Relaxed structures: Pbcn Mo2C(010) on Fd-3m C(110)

3 cells of Mo2C(010) on 8 of C(110), with [001] along [1-10]; the film is strained by +0.5% and −3.4% in the plane and +1.6% along its normal. The learned potential PET-MAD placed the film on the substrate, for up to three pairs of terminations. DFT then relaxed up to 6 Å on each side of the interface, with the rest of the substrate held and the rest of the film rigid, and the same atoms of each slab alone.

The interface (200 C, 16 H and 48 Mo atoms), relaxed in r2SCAN+rVV10:
264
Lattice="5.0329 0 0 0 14.2352 0 0 0 40.32" pbc="T T F"
H 2.515 1.197 7.162
H 5.032 1.197 7.162
H 1.258 3.25 7.162
H 3.774 3.25 7.162
H 2.515 4.755 7.162
H 5.032 4.755 7.162
H 1.258 6.809 7.162
H 3.774 6.809 7.162
H 2.515 8.314 7.162
H 5.032 8.314 7.162
H 1.258 10.368 7.162
H 3.774 10.368 7.162
H 2.515 11.873 7.162
H 5.032 11.873 7.162
H 1.258 13.927 7.162
H 3.774 13.927 7.162
C 0 1.797 8.073
C 2.516 1.797 8.073
C 1.258 2.65 8.073
C 3.775 2.65 8.073
C 0 5.356 8.073
C 2.516 5.356 8.073
C 1.258 6.209 8.073
C 3.775 6.209 8.073
C 0 8.915 8.073
C 2.516 8.915 8.073
C 1.258 9.768 8.073
C 3.775 9.768 8.073
C 0 12.474 8.073
C 2.516 12.474 8.073
C 1.258 13.326 8.073
C 3.775 13.326 8.073
C 1.258 0.003 9.302
C 3.774 0.003 9.302
C 0 0.886 9.302
C 2.516 0.886 9.302
C 1.258 3.561 9.302
C 3.774 3.561 9.302
C 0 4.444 9.302
C 2.516 4.444 9.302
C 1.258 7.12 9.302
C 3.774 7.12 9.302
C 0 8.003 9.302
C 2.516 8.003 9.302
C 1.258 10.679 9.302
C 3.774 10.679 9.302
C 0 11.562 9.302
C 2.516 11.562 9.302
C 0 1.778 10.558
C 2.517 1.778 10.558
C 1.258 2.669 10.557
C 3.774 2.669 10.557
C 0 5.337 10.558
C 2.517 5.337 10.558
C 1.258 6.228 10.557
C 3.774 6.228 10.557
C 0 8.896 10.558
C 2.517 8.896 10.558
C 1.258 9.786 10.557
C 3.774 9.786 10.557
C 0 12.455 10.558
C 2.517 12.455 10.558
C 1.258 13.345 10.557
C 3.774 13.345 10.557
C 1.258 0 11.812
C 3.775 0 11.812
C 0 0.89 11.812
C 2.517 0.89 11.812
C 1.258 3.559 11.812
C 3.775 3.559 11.812
C 0 4.449 11.812
C 2.517 4.449 11.812
C 1.258 7.118 11.812
C 3.775 7.118 11.812
C 0 8.007 11.812
C 2.517 8.007 11.812
C 1.258 10.676 11.812
C 3.775 10.676 11.812
C 0 11.566 11.812
C 2.517 11.566 11.812
C 0 1.779 13.07
C 2.517 1.779 13.07
C 1.258 2.669 13.07
C 3.775 2.669 13.07
C 0 5.338 13.07
C 2.517 5.338 13.07
C 1.258 6.228 13.07
C 3.775 6.228 13.07
C 0 8.897 13.07
C 2.517 8.897 13.07
C 1.258 9.787 13.07
C 3.775 9.787 13.07
C 0 12.456 13.07
C 2.517 12.456 13.07
C 1.258 13.345 13.07
C 3.775 13.345 13.07
C 1.258 0 14.329
C 3.775 0 14.329
C 0 0.89 14.329
C 2.517 0.89 14.329
C 1.258 3.559 14.329
C 3.775 3.559 14.329
C 0 4.449 14.329
C 2.517 4.449 14.329
C 1.258 7.118 14.329
C 3.775 7.118 14.329
C 0 8.007 14.329
C 2.517 8.007 14.329
C 1.258 10.676 14.329
C 3.775 10.676 14.329
C 0 11.566 14.329
C 2.517 11.566 14.329
C 0 1.779 15.587
C 2.517 1.779 15.587
C 1.258 2.669 15.587
C 3.775 2.669 15.587
C 0 5.338 15.587
C 2.517 5.338 15.587
C 1.258 6.228 15.587
C 3.775 6.228 15.587
C 0 8.897 15.587
C 2.517 8.897 15.587
C 1.258 9.787 15.587
C 3.775 9.787 15.587
C 0 12.456 15.587
C 2.517 12.456 15.587
C 1.258 13.345 15.587
C 3.775 13.345 15.587
C 1.258 0 16.845
C 3.775 0 16.845
C 0 0.89 16.845
C 2.517 0.89 16.845
C 1.258 3.559 16.845
C 3.775 3.559 16.845
C 0 4.449 16.845
C 2.517 4.449 16.845
C 1.258 7.118 16.845
C 3.775 7.118 16.845
C 0 8.007 16.845
C 2.517 8.007 16.845
C 1.258 10.676 16.845
C 3.775 10.676 16.845
C 0 11.566 16.845
C 2.517 11.566 16.845
C 0.013 1.779 18.093
C 2.525 1.778 18.105
C 1.268 2.669 18.098
C 3.786 2.667 18.102
C 0.005 5.345 18.106
C 2.519 5.345 18.104
C 1.258 6.229 18.124
C 3.771 6.229 18.108
C 2.5 8.896 18.102
C 5.024 8.894 18.111
C 1.245 9.783 18.107
C 3.765 9.783 18.097
C 0 12.467 18.097
C 2.513 12.459 18.09
C 1.261 13.346 18.107
C 3.777 13.345 18.1
C 3.757 10.703 19.328
C 2.514 11.552 19.342
C 1.27 -0.001 19.402
C 3.796 0.012 19.367
C 2.534 0.849 19.376
C 0.021 0.884 19.354
C 1.286 3.574 19.354
C 3.799 3.595 19.351
C 0.01 4.448 19.374
C 2.53 4.445 19.364
C 1.256 7.117 19.414
C 3.745 7.128 19.384
C 2.491 8.012 19.375
C 5.01 7.957 19.411
C 1.233 10.703 19.372
C 5.016 11.568 19.355
C 0.048 1.826 20.543
C 2.599 1.822 20.53
C 3.802 2.646 20.527
C 4.973 8.991 20.512
C 3.737 9.784 20.52
C 2.531 12.489 20.485
C 1.33 2.647 20.552
C 2.526 5.291 20.626
C 5.014 5.363 20.57
C 3.722 6.212 20.594
C 2.469 8.952 20.602
C 1.169 9.743 20.557
C 5.032 12.471 20.581
C 1.289 13.263 20.607
C 3.802 13.331 20.604
C 1.254 6.163 20.69
C 1.24 6.796 22.155
Mo 4.144 1.16 22.308
Mo 2.492 3.211 22.317
Mo 4.683 10.473 22.328
Mo 2.969 7.889 22.42
Mo 4.459 5.68 22.535
Mo 2.645 12.859 22.481
C 1.138 11.638 22.603
C 0.855 2.068 22.757
Mo 0.396 8.044 23.805
C 3.708 9.228 23.822
C 3.508 4.47 23.866
C 3.607 14.028 23.94
Mo 1.885 5.713 23.973
Mo 2.065 10.466 24.028
Mo 1.873 0.957 24.097
Mo 0.199 12.773 24.087
Mo 0.133 3.282 24.151
Mo 2.711 3.291 25.443
Mo 2.797 8.007 25.376
C 1.141 9.207 25.431
Mo 4.508 10.438 25.43
Mo 4.395 0.978 25.466
C 1.059 4.523 25.527
Mo 4.425 5.721 25.466
Mo 2.748 12.775 25.491
C 1.052 13.993 25.546
C 3.581 2.139 27.021
Mo 1.93 5.682 27.02
C 3.596 6.897 27.012
Mo 0.26 8.063 26.984
Mo 1.93 10.392 27.007
C 3.608 11.583 26.994
Mo 0.231 12.81 27.029
Mo 1.929 0.913 27.058
Mo 0.205 3.366 27.064
Mo 4.44 0.916 28.521
C 1.081 2.128 28.53
Mo 2.756 3.34 28.519
Mo 4.44 5.661 28.521
C 1.081 6.873 28.53
Mo 2.756 8.085 28.519
Mo 4.44 10.406 28.521
C 1.081 11.618 28.53
Mo 2.756 12.83 28.519
Mo 1.926 0.958 30.081
Mo 0.23 3.3 30.078
C 3.595 4.503 30.061
Mo 1.926 5.703 30.081
Mo 0.23 8.045 30.078
C 3.595 9.248 30.061
Mo 1.926 10.448 30.081
Mo 0.23 12.79 30.078
C 3.595 13.993 30.061
Mo 4.438 0.979 31.559
Mo 2.755 3.278 31.554
C 1.077 4.496 31.617
Mo 4.438 5.724 31.559
Mo 2.755 8.023 31.554
C 1.077 9.241 31.617
Mo 4.438 10.47 31.559
Mo 2.755 12.768 31.554
C 1.077 13.986 31.617
Mo 1.92 1.118 32.955
Mo 0.24 3.127 32.956
Mo 1.92 5.863 32.955
Mo 0.24 7.872 32.956
Mo 1.92 10.608 32.955
Mo 0.24 12.617 32.956
C 3.591 2.133 33.183
C 3.591 6.878 33.183
C 3.591 11.623 33.183

The strained slab of Pbcn Mo2C(010) alone (24 C and 48 Mo atoms), relaxed in r2SCAN+rVV10:
72
Lattice="5.0329 0 0 0 14.2352 0 0 0 24" pbc="T T F"
C 1.074 2.216 6.558
C 1.074 6.961 6.558
C 1.074 11.706 6.558
Mo 4.416 1.252 6.758
Mo 2.773 3.165 6.757
Mo 4.416 5.997 6.758
Mo 2.773 7.91 6.757
Mo 4.415 10.742 6.758
Mo 2.773 12.656 6.757
C 3.594 4.582 8.083
C 3.594 9.327 8.083
C 3.594 14.072 8.083
Mo 1.929 1.071 8.255
Mo 0.228 3.352 8.258
Mo 1.929 5.816 8.255
Mo 0.228 8.097 8.258
Mo 1.928 10.561 8.255
Mo 0.228 12.842 8.258
Mo 4.442 1.065 9.658
Mo 2.746 3.358 9.658
C 1.078 4.585 9.726
Mo 4.442 5.81 9.658
Mo 2.746 8.103 9.658
C 1.077 9.33 9.726
Mo 4.442 10.555 9.658
Mo 2.746 12.848 9.658
C 1.078 14.075 9.726
Mo 1.925 1.003 11.246
C 3.594 2.212 11.235
Mo 0.229 3.42 11.246
Mo 1.925 5.748 11.246
C 3.594 6.957 11.235
Mo 0.229 8.165 11.246
Mo 1.925 10.493 11.246
C 3.594 11.702 11.235
Mo 0.229 12.91 11.246
Mo 4.436 1 12.747
Mo 2.752 3.424 12.745
Mo 4.436 5.745 12.747
Mo 2.752 8.169 12.745
Mo 4.436 10.49 12.747
Mo 2.752 12.914 12.745
C 1.077 2.212 12.756
C 1.077 6.957 12.756
C 1.077 11.702 12.756
Mo 1.922 1.042 14.307
Mo 0.226 3.384 14.304
C 3.592 4.587 14.287
Mo 1.922 5.787 14.307
Mo 0.226 8.129 14.304
C 3.592 9.332 14.287
Mo 1.922 10.532 14.307
Mo 0.226 12.874 14.304
C 3.592 14.077 14.287
Mo 4.434 1.063 15.786
Mo 2.751 3.362 15.78
C 1.073 4.58 15.843
Mo 4.434 5.808 15.786
Mo 2.751 8.107 15.78
C 1.073 9.325 15.843
Mo 4.434 10.553 15.786
Mo 2.751 12.852 15.78
C 1.073 14.07 15.843
Mo 1.917 1.201 17.181
Mo 0.236 3.211 17.181
Mo 1.917 5.947 17.181
Mo 0.236 7.956 17.181
Mo 1.917 10.692 17.181
Mo 0.236 12.701 17.181
C 3.587 2.217 17.409
C 3.587 6.962 17.409
C 3.587 11.707 17.409

The interface (200 C, 16 H and 48 Mo atoms), relaxed in r2SCAN+rVV10:
264
Lattice="5.0329 0 0 0 14.2352 0 0 0 40.32" pbc="T T F"
H 2.515 1.197 7.157
H 5.032 1.197 7.157
H 1.258 3.25 7.157
H 3.774 3.25 7.157
H 2.515 4.755 7.157
H 5.032 4.755 7.157
H 1.258 6.809 7.157
H 3.774 6.809 7.157
H 2.515 8.314 7.157
H 5.032 8.314 7.157
H 1.258 10.368 7.157
H 3.774 10.368 7.157
H 2.515 11.873 7.157
H 5.032 11.873 7.157
H 1.258 13.927 7.157
H 3.774 13.927 7.157
C 0 1.797 8.068
C 2.516 1.797 8.068
C 1.258 2.65 8.069
C 3.775 2.65 8.069
C 0 5.356 8.068
C 2.516 5.356 8.068
C 1.258 6.209 8.069
C 3.775 6.209 8.069
C 0 8.915 8.068
C 2.516 8.915 8.068
C 1.258 9.768 8.069
C 3.775 9.768 8.069
C 0 12.474 8.068
C 2.516 12.474 8.068
C 1.258 13.326 8.069
C 3.775 13.326 8.069
C 1.258 0.003 9.297
C 3.774 0.003 9.297
C 0 0.886 9.297
C 2.516 0.886 9.297
C 1.258 3.561 9.297
C 3.774 3.561 9.297
C 0 4.444 9.297
C 2.516 4.444 9.297
C 1.258 7.12 9.297
C 3.774 7.12 9.297
C 0 8.003 9.297
C 2.516 8.003 9.297
C 1.258 10.679 9.297
C 3.774 10.679 9.297
C 0 11.562 9.297
C 2.516 11.562 9.297
C 0 1.778 10.553
C 2.517 1.778 10.553
C 1.258 2.669 10.553
C 3.774 2.669 10.553
C 0 5.337 10.553
C 2.517 5.337 10.553
C 1.258 6.228 10.553
C 3.774 6.228 10.553
C 0 8.896 10.553
C 2.517 8.896 10.553
C 1.258 9.786 10.553
C 3.774 9.786 10.553
C 0 12.455 10.553
C 2.517 12.455 10.553
C 1.258 13.345 10.553
C 3.774 13.345 10.553
C 1.258 0 11.807
C 3.775 0 11.807
C 0 0.89 11.807
C 2.517 0.89 11.807
C 1.258 3.559 11.807
C 3.775 3.559 11.807
C 0 4.449 11.807
C 2.517 4.449 11.807
C 1.258 7.118 11.807
C 3.775 7.118 11.807
C 0 8.007 11.807
C 2.517 8.007 11.807
C 1.258 10.676 11.807
C 3.775 10.676 11.807
C 0 11.566 11.807
C 2.517 11.566 11.807
C 0 1.779 13.065
C 2.517 1.779 13.065
C 1.258 2.669 13.065
C 3.775 2.669 13.065
C 0 5.338 13.065
C 2.517 5.338 13.065
C 1.258 6.228 13.065
C 3.775 6.228 13.065
C 0 8.897 13.065
C 2.517 8.897 13.065
C 1.258 9.787 13.065
C 3.775 9.787 13.065
C 0 12.456 13.065
C 2.517 12.456 13.065
C 1.258 13.345 13.065
C 3.775 13.345 13.065
C 1.258 0 14.324
C 3.775 0 14.324
C 0 0.89 14.324
C 2.517 0.89 14.324
C 1.258 3.559 14.324
C 3.775 3.559 14.324
C 0 4.449 14.324
C 2.517 4.449 14.324
C 1.258 7.118 14.324
C 3.775 7.118 14.324
C 0 8.007 14.324
C 2.517 8.007 14.324
C 1.258 10.676 14.324
C 3.775 10.676 14.324
C 0 11.566 14.324
C 2.517 11.566 14.324
C 0 1.779 15.582
C 2.517 1.779 15.582
C 1.258 2.669 15.582
C 3.775 2.669 15.582
C 0 5.338 15.582
C 2.517 5.338 15.582
C 1.258 6.228 15.582
C 3.775 6.228 15.582
C 0 8.897 15.582
C 2.517 8.897 15.582
C 1.258 9.787 15.582
C 3.775 9.787 15.582
C 0 12.456 15.582
C 2.517 12.456 15.582
C 1.258 13.345 15.582
C 3.775 13.345 15.582
C 1.258 0 16.84
C 3.775 0 16.84
C 0 0.89 16.84
C 2.517 0.89 16.84
C 1.258 3.559 16.84
C 3.775 3.559 16.84
C 0 4.449 16.84
C 2.517 4.449 16.84
C 1.258 7.118 16.84
C 3.775 7.118 16.84
C 0 8.007 16.84
C 2.517 8.007 16.84
C 1.258 10.676 16.84
C 3.775 10.676 16.84
C 0 11.566 16.84
C 2.517 11.566 16.84
C 2.517 1.785 18.086
C 5.026 1.79 18.095
C 1.255 2.666 18.096
C 3.768 2.678 18.089
C 0 5.339 18.088
C 2.51 5.339 18.09
C 1.26 6.222 18.079
C 3.773 6.221 18.086
C 0.001 8.897 18.097
C 2.521 8.901 18.103
C 1.264 9.784 18.108
C 3.778 9.782 18.115
C 0.003 12.45 18.119
C 2.525 12.454 18.109
C 1.259 13.345 18.098
C 3.779 13.34 18.108
C 1.258 0.042 19.341
C 2.501 0.889 19.341
C 5.029 4.444 19.34
C 1.262 7.132 19.331
C 3.774 7.112 19.34
C 0.01 7.973 19.34
C 3.776 0.045 19.38
C 5.025 0.908 19.352
C 1.24 3.559 19.361
C 3.759 3.597 19.358
C 2.496 4.418 19.351
C 2.522 7.98 19.352
C 1.288 10.678 19.405
C 3.78 10.657 19.418
C 0.016 11.509 19.427
C 2.537 11.552 19.381
C 2.49 1.846 20.473
C 3.709 2.664 20.509
C 2.475 5.382 20.517
C 1.27 6.206 20.508
C 3.748 6.169 20.53
C 0.045 8.879 20.519
C 0.034 12.563 20.523
C 3.823 13.288 20.499
C 1.276 13.353 20.51
C 4.942 1.809 20.607
C 0.021 5.367 20.566
C 2.519 8.829 20.622
C 1.296 9.695 20.553
C 2.535 12.524 20.599
C 1.211 2.667 20.652
C 3.812 9.681 20.666
C 4.556 1.133 21.937
C 4.111 10.133 22.174
Mo 0.826 4.294 22.348
Mo 2.67 6.714 22.324
Mo 2.705 2.102 22.478
Mo 0.818 8.918 22.488
Mo 2.645 11.508 22.531
Mo 0.585 13.667 22.508
C 4.279 5.492 22.628
C 1.714 0.725 23.78
C 1.734 5.464 23.817
Mo 5.003 11.405 23.784
Mo 0.095 1.942 23.873
Mo 3.403 4.286 23.946
Mo 3.355 9.027 23.91
C 1.698 10.254 23.865
Mo 3.328 13.736 23.909
Mo 0.099 6.693 23.969
C 4.263 3.079 25.442
Mo 2.569 6.633 25.425
C 4.22 7.873 25.444
C 4.243 12.577 25.401
Mo 0.875 13.801 25.419
Mo 2.589 1.85 25.45
Mo 0.875 4.325 25.469
Mo 0.861 9.106 25.462
Mo 2.553 11.397 25.456
Mo 0.071 1.874 26.92
C 1.738 3.097 26.922
Mo 3.396 4.33 26.92
Mo 0.046 6.63 26.937
C 1.709 7.85 26.916
Mo 3.386 9.06 26.937
Mo 0.031 11.383 26.921
C 1.713 12.599 26.928
Mo 3.384 13.823 26.91
C 4.238 0.731 28.482
Mo 2.56 1.942 28.477
Mo 0.885 4.268 28.47
C 4.238 5.476 28.482
Mo 2.56 6.687 28.477
Mo 0.885 9.013 28.47
C 4.238 10.221 28.482
Mo 2.56 11.432 28.477
Mo 0.885 13.758 28.47
C 1.722 0.726 29.969
Mo 0.038 1.945 29.976
Mo 3.409 4.261 29.974
C 1.722 5.471 29.969
Mo 0.038 6.69 29.976
Mo 3.409 9.006 29.974
C 1.722 10.216 29.969
Mo 0.038 11.436 29.976
Mo 3.409 13.751 29.974
Mo 2.576 1.842 31.557
C 4.243 3.103 31.581
Mo 0.877 4.362 31.561
Mo 2.576 6.587 31.557
C 4.243 7.848 31.581
Mo 0.877 9.107 31.561
Mo 2.576 11.332 31.557
C 4.243 12.593 31.581
Mo 0.877 13.852 31.561
Mo 0.217 1.836 32.804
Mo 3.238 4.368 32.808
Mo 0.217 6.581 32.804
Mo 3.238 9.113 32.808
Mo 0.217 11.326 32.804
Mo 3.238 13.858 32.808
C 1.726 3.103 33.166
C 1.726 7.848 33.166
C 1.726 12.593 33.166

The strained slab of Pbcn Mo2C(010) alone (24 C and 48 Mo atoms), relaxed in r2SCAN+rVV10:
72
Lattice="5.0329 0 0 0 14.2352 0 0 0 24" pbc="T T F"
C 4.219 0.8 6.586
C 4.219 5.545 6.587
C 4.219 10.29 6.587
Mo 2.705 2.075 6.917
Mo 0.7 4.27 6.917
Mo 2.705 6.82 6.917
Mo 0.7 9.015 6.917
Mo 2.705 11.565 6.917
Mo 0.7 13.76 6.917
C 1.702 0.8 8.138
Mo 0.046 2.067 8.134
Mo 3.358 4.278 8.134
C 1.702 5.545 8.138
Mo 0.046 6.812 8.134
Mo 3.358 9.023 8.134
C 1.702 10.29 8.137
Mo 0.046 11.557 8.134
Mo 3.358 13.768 8.134
C 4.218 3.172 9.714
C 4.219 7.917 9.714
C 4.218 12.662 9.714
Mo 2.537 1.926 9.76
Mo 0.867 4.419 9.76
Mo 2.537 6.671 9.76
Mo 0.867 9.164 9.76
Mo 2.537 11.416 9.76
Mo 0.867 13.91 9.76
Mo 0.017 1.968 11.247
C 1.703 3.172 11.217
Mo 3.388 4.378 11.246
Mo 0.017 6.713 11.247
C 1.703 7.917 11.217
Mo 3.388 9.123 11.246
Mo 0.017 11.458 11.247
C 1.703 12.662 11.217
Mo 3.388 13.868 11.246
C 4.218 0.8 12.785
Mo 2.54 2.011 12.78
Mo 0.865 4.337 12.773
C 4.218 5.545 12.785
Mo 2.54 6.756 12.78
Mo 0.865 9.082 12.773
C 4.218 10.29 12.785
Mo 2.54 11.501 12.78
Mo 0.865 13.828 12.773
C 1.702 0.796 14.272
Mo 0.018 2.015 14.279
Mo 3.389 4.33 14.277
C 1.702 5.541 14.272
Mo 0.018 6.76 14.279
Mo 3.389 9.075 14.277
C 1.702 10.286 14.272
Mo 0.018 11.505 14.279
Mo 3.389 13.821 14.277
Mo 2.556 1.912 15.861
C 4.223 3.172 15.884
Mo 0.857 4.431 15.864
Mo 2.556 6.657 15.861
C 4.223 7.918 15.884
Mo 0.857 9.177 15.864
Mo 2.556 11.402 15.861
C 4.223 12.663 15.884
Mo 0.857 13.922 15.864
Mo 0.197 1.906 17.108
Mo 3.218 4.437 17.111
Mo 0.197 6.651 17.108
Mo 3.218 9.182 17.111
Mo 0.197 11.396 17.108
Mo 3.218 13.927 17.111
C 1.706 3.172 17.47
C 1.706 7.917 17.47
C 1.706 12.663 17.47
